Relaxed crystal structures

Cu2WO4 (I-42d), relaxed in r2SCAN+U+rVV10:
{"group": "I-42d", "cell": {"a": 7.524, "c": 6.454}, "sites": [["Cu", "8d", 0.1277, 0.25, 0.125], ["W", "4b", 0, 0, 0.5], ["O", "16e", 0.3086, 0.4473, 0.1563]]}

Cu2WO4 (P-1), relaxed in r2SCAN+U+rVV10:
{"group": "P-1", "cell": {"a": 5.859, "b": 7.707, "c": 8.129, "alpha": 110.41, "beta": 95.49, "gamma": 93.63}, "sites": [["Cu", "1a", 0, 0, 0], ["Cu", "1b", 0, 0, 0.5], ["Cu", "2i", 0.1329, 0.3681, 0.0541], ["Cu", "2i", 0.1474, 0.2447, 0.3392], ["Cu", "2i", 0.2104, 0.6976, 0.3946], ["W", "2i", 0.3429, 0.6307, 0.7684], ["W", "2i", 0.4925, 0.0764, 0.8221], ["O", "2i", 0.129, 0.6634, 0.599], ["O", "2i", 0.1308, 0.5305, 0.8665], ["O", "2i", 0.253, 0.0708, 0.6686], ["O", "2i", 0.2708, 0.8143, 0.2378], ["O", "2i", 0.2911, 0.9221, 0.9463], ["O", "2i", 0.4248, 0.296, 0.0127], ["O", "2i", 0.4367, 0.1751, 0.2868], ["O", "2i", 0.4769, 0.4404, 0.6476]]}

Cu4WO5 (I-4), relaxed in r2SCAN+U+rVV10:
{"group": "I-4", "cell": {"a": 7.792, "c": 4.42}, "sites": [["W", "2a", 0, 0, 0], ["O", "2d", 0, 0.5, 0.75], ["O", "8g", 0.1153, 0.1507, 0.2285], ["Cu", "8g", 0.0537, 0.338, 0.4587]]}

Cu2WO4 (C2/c), relaxed in r2SCAN+U+rVV10:
{"group": "C2/c", "cell": {"a": 12.239, "b": 5.814, "c": 4.948, "beta": 74.7}, "sites": [["W", "4e", 0, 0.1825, 0.25], ["O", "8f", 0.0865, 0.0974, 0.8782], ["O", "8f", 0.1056, 0.3694, 0.3116], ["Cu", "8f", 0.2423, 0.1122, 0.7559]]}

Cu2WO4 (I41/amd), relaxed in r2SCAN+U+rVV10:
{"group": "I4_1/amd", "origin": 2, "cell": {"a": 7.273, "c": 7.425}, "sites": [["Cu", "8c", 0, 0, 0], ["W", "4b", 0, 0.25, 0.375], ["O", "16h", 0, 0.0446, 0.2426]]}

CuWO4 (P-1), relaxed in r2SCAN+U+rVV10:
{"group": "P-1", "cell": {"a": 4.67, "b": 5.819, "c": 4.864, "alpha": 92.06, "beta": 92.49, "gamma": 83.24}, "sites": [["Cu", "2i", 0.4959, 0.6574, 0.2471], ["W", "2i", 0.0181, 0.1739, 0.2538], ["O", "2i", 0.2524, 0.3551, 0.4278], ["O", "2i", 0.2167, 0.8814, 0.4292], ["O", "2i", 0.7356, 0.3821, 0.0943], ["O", "2i", 0.7815, 0.9091, 0.0551]]}

Cu4WO5 (I4), relaxed in r2SCAN+U+rVV10:
{"group": "I4", "cell": {"a": 8.195, "c": 3.839}, "sites": [["W", "2a", 0, 0, 0.06], ["O", "2a", 0, 0, 0.5304], ["O", "8c", 0.2333, -0.0059, 0.0195], ["Cu", "8c", 0.3811, 0.1174, 0.2618]]}

Cu4WO5 (P4/nmm), relaxed in r2SCAN+U+rVV10:
{"group": "P4/nmm", "origin": 2, "cell": {"a": 8.623, "c": 3.827}, "sites": [["Cu", "8g", 0.1051, 0.8949, 0], ["W", "2c", 0.25, 0.25, 0.2341], ["O", "2c", 0.25, 0.25, 0.6992], ["O", "8i", 0.25, 0.0282, 0.1838]]}
